Relaxed structures: MnF2

Films of MnF2 were cut with (001) or (010) faces. Each has the bulk's composition, and bare surfaces. The in-plane lattice was held at the bulk's, and all atoms relaxed.

MnF2 (Pnma), spin-polarized, not the ground state, relaxed in HSE06:
{"group": "Pnma", "cell": {"a": 5.478, "b": 3.543, "c": 7.016}, "sites": [["F", "4c", 0.0162, 0.75, 0.8596], ["F", "4c", 0.125, 0.25, 0.6011], ["Mn", "4c", 0.2395, 0.25, 0.912]]}

MnF2 (Pnma), spin-polarized, not the ground state, relaxed in PBEsol:
{"group": "Pnma", "cell": {"a": 5.453, "b": 3.495, "c": 6.858}, "sites": [["F", "4c", 0.0066, 0.75, 0.8542], ["F", "4c", 0.1292, 0.25, 0.5961], ["Mn", "4c", 0.2403, 0.25, 0.9068]]}

MnF2 (Pnma), spin-polarized, not the ground state, relaxed in r2SCAN+rVV10:
{"group": "Pnma", "cell": {"a": 5.558, "b": 3.431, "c": 6.626}, "sites": [["F", "4c", 0.0101, 0.25, 0.1569], ["F", "4c", 0.1386, 0.25, 0.5829], ["Mn", "4c", 0.2444, 0.25, 0.898]]}

The (001) surface of MnF2 (Pnma), 10.3 Å film, spin-polarized, not the ground state, relaxed in HSE06:
18
Lattice="5.4676 0 0 0 3.5516 0 0 0 21.8583" pbc="T T F"
F 2.89 0.888 5.694
F 0.158 2.664 5.691
Mn 4.726 0.888 6.626
Mn 1.991 2.664 6.634
F 1.095 0.888 7.564
F 3.832 2.664 7.564
F 3.202 0.888 9.995
F 0.476 2.664 10
Mn 1.368 0.888 10.938
Mn 4.1 2.664 10.92
F 4.992 0.888 11.858
F 2.265 2.664 11.864
F 1.636 0.888 14.294
F 4.372 2.664 14.294
Mn 3.476 0.888 15.224
Mn 0.742 2.664 15.232
F 5.31 0.888 16.167
F 2.578 2.664 16.165

The (001) surface of MnF2 (Pnma), 10.3 Å film, spin-polarized, not the ground state, relaxed in PBEsol:
18
Lattice="5.4533 0 0 0 3.4945 0 0 0 21.8583" pbc="T T F"
F 2.9 0.874 5.831
F 0.175 2.621 5.828
Mn 4.724 0.874 6.771
Mn 1.997 2.621 6.778
F 1.1 0.874 7.711
F 3.83 2.621 7.712
F 3.188 0.874 9.99
F 0.471 2.621 9.997
Mn 1.364 0.874 10.939
Mn 4.089 2.621 10.919
F 4.982 0.874 11.862
F 2.265 2.621 11.868
F 1.623 0.874 14.147
F 4.353 2.621 14.147
Mn 3.456 0.874 15.08
Mn 0.729 2.621 15.087
F 5.278 0.874 16.03
F 2.553 2.621 16.028

The (001) surface of MnF2 (Pnma), 10.3 Å film, spin-polarized, not the ground state, relaxed in r2SCAN:
18
Lattice="5.5518 0 0 0 3.4634 0 0 0 21.8583" pbc="T T F"
F 2.995 0.866 6.03
F 0.224 2.598 6.025
Mn 4.858 0.866 6.959
Mn 2.081 2.598 6.974
F 1.171 0.866 7.892
F 3.955 2.598 7.894
F 3.241 0.866 9.997
F 0.486 2.598 10.011
Mn 4.163 2.598 10.907
Mn 1.389 0.866 10.952
F 5.065 0.866 11.847
F 2.311 2.598 11.862
F 1.597 0.866 13.964
F 4.381 2.598 13.966
Mn 3.471 0.866 14.884
Mn 0.694 2.598 14.899
F 5.328 0.866 15.834
F 2.556 2.598 15.828

The (010) surface of MnF2 (Pnma), 10.5 Å film, spin-polarized, not the ground state, relaxed in HSE06:
36
Lattice="7.0262 0 0 0 5.4676 0 0 0 21.7368" pbc="T T F"
F 0.934 2.297 5.753
F 2.579 5.031 5.753
Mn 2.662 1.413 6.546
Mn 0.851 4.147 6.546
F 4.657 2.282 6.58
F 5.882 5.016 6.58
F 1.108 0.44 7.738
Mn 6.19 1.268 7.735
F 2.405 3.174 7.738
Mn 4.349 4.001 7.735
F 3.897 0.503 8.282
F 6.642 3.236 8.282
F 6.336 0.264 9.625
F 4.204 2.998 9.625
Mn 3.015 1.381 10.116
Mn 0.498 4.115 10.116
F 1.069 2.121 10.304
F 2.445 4.855 10.304
F 4.582 0.613 11.433
F 5.958 3.347 11.433
Mn 6.528 1.353 11.621
Mn 4.011 4.087 11.621
F 2.823 2.469 12.111
F 0.69 5.203 12.111
F 0.384 2.231 13.455
F 3.129 4.965 13.455
Mn 2.677 1.466 14.002
F 4.621 2.294 13.999
Mn 0.836 4.2 14.002
F 5.918 5.028 13.999
F 1.144 0.452 15.157
Mn 6.175 1.321 15.191
F 2.369 3.186 15.157
Mn 4.365 4.054 15.191
F 4.447 0.437 15.983
F 6.092 3.171 15.983

The (010) surface of MnF2 (Pnma), 10.5 Å film, spin-polarized, not the ground state, relaxed in PBEsol:
36
Lattice="6.8581 0 0 0 5.4533 0 0 0 21.7368" pbc="T T F"
F 0.89 2.274 5.821
F 2.539 5.001 5.821
Mn 2.602 1.397 6.592
F 4.545 2.288 6.579
Mn 0.827 4.123 6.592
F 5.742 5.014 6.579
F 1.089 0.42 7.815
Mn 6.023 1.254 7.776
F 2.34 3.146 7.815
Mn 4.264 3.981 7.776
F 3.843 0.51 8.293
F 6.444 3.237 8.293
F 6.134 0.225 9.656
F 4.153 2.951 9.656
Mn 2.932 1.378 10.106
Mn 0.497 4.104 10.106
F 1.003 2.098 10.255
F 2.426 4.825 10.255
F 4.432 0.628 11.482
F 5.855 3.355 11.482
Mn 6.361 1.349 11.631
Mn 3.926 4.075 11.631
F 2.705 2.502 12.081
F 0.724 5.229 12.081
F 0.414 2.217 13.444
F 3.015 4.943 13.444
F 4.518 2.307 13.922
F 5.769 5.034 13.922
Mn 2.594 1.473 13.961
Mn 0.835 4.199 13.961
Mn 6.031 1.33 15.145
Mn 4.256 4.056 15.145
F 1.116 0.439 15.158
F 2.313 3.166 15.158
F 4.319 0.453 15.916
F 5.968 3.179 15.916

The (010) surface of MnF2 (Pnma), 10.5 Å film, spin-polarized, not the ground state, relaxed in r2SCAN:
36
Lattice="6.7081 0 0 0 5.5518 0 0 0 21.7368" pbc="T T F"
F 0.782 2.259 5.921
F 2.572 5.035 5.921
Mn 2.559 1.407 6.62
F 4.445 2.367 6.562
Mn 0.795 4.183 6.62
F 5.618 5.143 6.562
Mn 5.919 1.317 7.765
Mn 4.143 4.093 7.765
F 1.094 0.398 7.851
F 2.26 3.174 7.851
F 3.785 0.572 8.281
F 6.277 3.348 8.281
F 5.972 0.225 9.669
F 4.09 3.001 9.669
Mn 2.875 1.403 10.113
Mn 0.479 4.179 10.113
F 0.948 2.138 10.201
F 2.406 4.914 10.201
F 4.302 0.638 11.535
F 5.76 3.414 11.535
Mn 6.229 1.373 11.624
Mn 3.833 4.149 11.624
F 2.618 2.55 12.068
F 0.736 5.326 12.068
F 0.431 2.203 13.456
F 2.923 4.979 13.456
F 4.448 2.378 13.885
F 5.614 5.153 13.885
Mn 2.565 1.459 13.972
Mn 0.789 4.235 13.972
Mn 5.913 1.369 15.117
Mn 4.15 4.144 15.117
F 1.091 0.409 15.175
F 2.263 3.185 15.175
F 4.136 0.517 15.816
F 5.926 3.293 15.816

The (010) surface of MnF2 (Pnma), 10.5 Å film, spin-polarized, not the ground state, relaxed in r2SCAN+rVV10:
36
Lattice="6.6267 0 0 0 5.559 0 0 0 21.7368" pbc="T T F"
F 0.756 2.247 5.992
F 2.557 5.027 5.992
F 4.392 2.397 6.6
F 5.548 5.176 6.6
Mn 2.535 1.41 6.664
Mn 0.779 4.19 6.664
Mn 5.849 1.332 7.829
Mn 4.091 4.111 7.829
F 1.088 0.386 7.929
F 2.225 3.166 7.929
F 3.743 0.597 8.299
F 6.197 3.377 8.299
F 5.838 0.17 9.711
F 4.102 2.95 9.711
Mn 2.805 1.404 10.114
Mn 0.509 4.183 10.114
F 0.877 2.107 10.16
F 2.436 4.887 10.16
F 4.19 0.672 11.577
Mn 6.118 1.376 11.623
F 5.75 3.452 11.577
Mn 3.822 4.156 11.623
F 2.525 2.609 12.026
F 0.789 5.389 12.026
F 0.429 2.182 13.438
F 2.884 4.962 13.438
F 4.402 2.393 13.808
F 5.538 5.173 13.808
Mn 2.535 1.448 13.908
Mn 0.778 4.227 13.908
F 1.079 0.383 15.136
Mn 5.848 1.369 15.073
F 2.234 3.162 15.136
Mn 4.092 4.149 15.073
F 4.069 0.532 15.745
F 5.871 3.312 15.745
